Relaxed structures: Bi(0001) on LaScO3(001) (orthorhombic perovskite structure)

The metal film is strained to fit the substrate, and the learned potential PET-MAD placed it. DFT then relaxed the substrate's upper half and the film's two nearest planes, with the rest of the film rigid.

The substrate's slab alone (24 La, 72 O and 24 Sc atoms), relaxed in r2SCAN+rVV10:
120
Lattice="0 8.0714 0 -17.3272 0 0 0 0 34.005" pbc="T T F"
O -13.614 4.114 5.5
O -7.838 4.114 5.5
O -2.062 4.114 5.5
O -13.614 8.003 5.502
O -7.839 8.003 5.502
O -2.063 8.003 5.502
O -17.057 2.022 5.806
O -11.281 2.022 5.806
O -5.505 2.022 5.806
La -14.643 2.023 6.149
La -8.867 2.023 6.149
La -3.091 2.023 6.149
La -14.63 6.058 6.321
La -8.854 6.058 6.321
La -3.079 6.058 6.321
Sc -11.798 0.083 6.372
Sc -6.022 0.083 6.372
Sc -0.246 0.083 6.372
Sc -11.798 3.96 6.371
Sc -6.022 3.96 6.371
Sc -0.246 3.96 6.371
O -17.178 6.058 6.53
O -11.402 6.058 6.53
O -5.627 6.058 6.53
O -15.697 0.295 7.516
O -9.921 0.295 7.516
O -4.145 0.295 7.516
O -15.696 3.757 7.514
O -9.921 3.757 7.514
O -4.145 3.757 7.514
O -12.661 0.357 8.128
O -6.885 0.357 8.128
O -1.109 0.357 8.128
O -12.662 3.684 8.126
O -6.886 3.684 8.126
O -1.11 3.684 8.126
O -14.203 6.056 8.607
O -8.427 6.056 8.607
O -2.651 6.056 8.607
La -17.074 2.021 9.157
La -11.298 2.021 9.157
La -5.522 2.021 9.157
Sc -14.451 4.042 9.165
Sc -8.675 4.042 9.165
Sc -2.899 4.042 9.165
La -11.743 6.056 9.18
La -5.967 6.056 9.18
La -0.192 6.056 9.18
Sc -14.451 8.07 9.166
Sc -8.675 8.07 9.166
Sc -2.899 8.07 9.166
O -14.624 2.02 9.693
O -8.848 2.02 9.693
O -3.073 2.02 9.693
O -16.147 4.453 10.339
O -10.371 4.453 10.339
O -4.596 4.453 10.339
O -16.147 7.654 10.339
O -10.371 7.654 10.339
O -4.596 7.654 10.339
O -13.251 4.5 10.844
O -7.475 4.5 10.844
O -1.699 4.5 10.844
O -13.252 7.611 10.845
O -7.476 7.611 10.845
O -1.7 7.611 10.845
O -11.756 2.019 11.5
O -5.98 2.019 11.5
O -0.204 2.019 11.5
Sc -11.571 4.046 12.024
Sc -5.795 4.046 12.024
Sc -0.02 4.046 12.024
La -14.633 6.056 12.012
La -8.857 6.056 12.012
La -3.081 6.056 12.012
Sc -11.571 8.064 12.024
Sc -5.795 8.064 12.024
Sc -0.02 8.064 12.024
La -14.198 2.02 12.051
La -8.422 2.02 12.051
La -2.646 2.02 12.051
O -17.088 6.055 12.599
O -11.313 6.055 12.599
O -5.537 6.055 12.599
O -15.565 0.365 13.073
O -9.79 0.365 13.073
O -4.014 0.365 13.073
O -15.566 3.674 13.074
O -9.79 3.674 13.074
O -4.014 3.674 13.074
O -12.829 0.292 13.664
O -7.053 0.292 13.664
O -1.277 0.292 13.664
O -12.83 3.746 13.662
O -7.054 3.746 13.662
O -1.278 3.746 13.662
O -14.297 6.055 14.688
O -8.521 6.055 14.688
O -2.745 6.055 14.688
Sc -14.697 0.08 14.826
Sc -8.921 0.08 14.826
Sc -3.146 0.08 14.826
Sc -14.698 3.959 14.827
Sc -8.922 3.959 14.827
Sc -3.146 3.959 14.827
La -11.75 6.056 14.879
La -5.974 6.056 14.879
La -0.198 6.056 14.879
La -11.761 2.019 15.023
La -5.985 2.019 15.023
La -0.209 2.019 15.023
O -14.174 2.02 15.382
O -8.398 2.02 15.382
O -2.622 2.02 15.382
O -16.516 4.107 15.689
O -10.74 4.107 15.689
O -4.965 4.107 15.689
O -16.515 8.003 15.69
O -10.74 8.003 15.69
O -4.964 8.003 15.69

The strained film alone (48 Bi atoms), relaxed in r2SCAN+rVV10:
48
Lattice="0 8.0714 0 -17.3272 0 0 0 0 34.005" pbc="T T F"
Bi -16.974 1.945 17.554
Bi -12.643 1.945 17.554
Bi -8.311 1.945 17.554
Bi -3.979 1.945 17.554
Bi -14.808 5.981 17.554
Bi -10.477 5.981 17.554
Bi -6.145 5.981 17.554
Bi -1.813 5.981 17.554
Bi -14.809 3.337 19.177
Bi -10.477 3.337 19.177
Bi -6.145 3.337 19.177
Bi -1.813 3.337 19.177
Bi -16.974 7.372 19.177
Bi -12.643 7.372 19.177
Bi -8.311 7.372 19.177
Bi -3.979 7.372 19.177
Bi -14.806 0.861 21.691
Bi -10.474 0.861 21.691
Bi -6.142 0.861 21.691
Bi -1.811 0.861 21.691
Bi -16.972 4.896 21.691
Bi -12.64 4.896 21.691
Bi -8.308 4.896 21.691
Bi -3.977 4.896 21.691
Bi -16.972 2.206 23.304
Bi -12.64 2.206 23.304
Bi -8.308 2.206 23.304
Bi -3.977 2.206 23.304
Bi -14.806 6.242 23.304
Bi -10.474 6.242 23.304
Bi -6.142 6.242 23.304
Bi -1.811 6.242 23.304
Bi -14.806 3.551 25.702
Bi -10.474 3.551 25.702
Bi -6.142 3.551 25.702
Bi -1.811 3.551 25.702
Bi -16.972 7.587 25.702
Bi -12.64 7.587 25.702
Bi -8.308 7.587 25.702
Bi -3.977 7.587 25.702
Bi -14.806 0.861 27.315
Bi -10.474 0.861 27.315
Bi -6.142 0.861 27.315
Bi -1.811 0.861 27.315
Bi -16.972 4.896 27.315
Bi -12.64 4.896 27.315
Bi -8.308 4.896 27.315
Bi -3.977 4.896 27.315
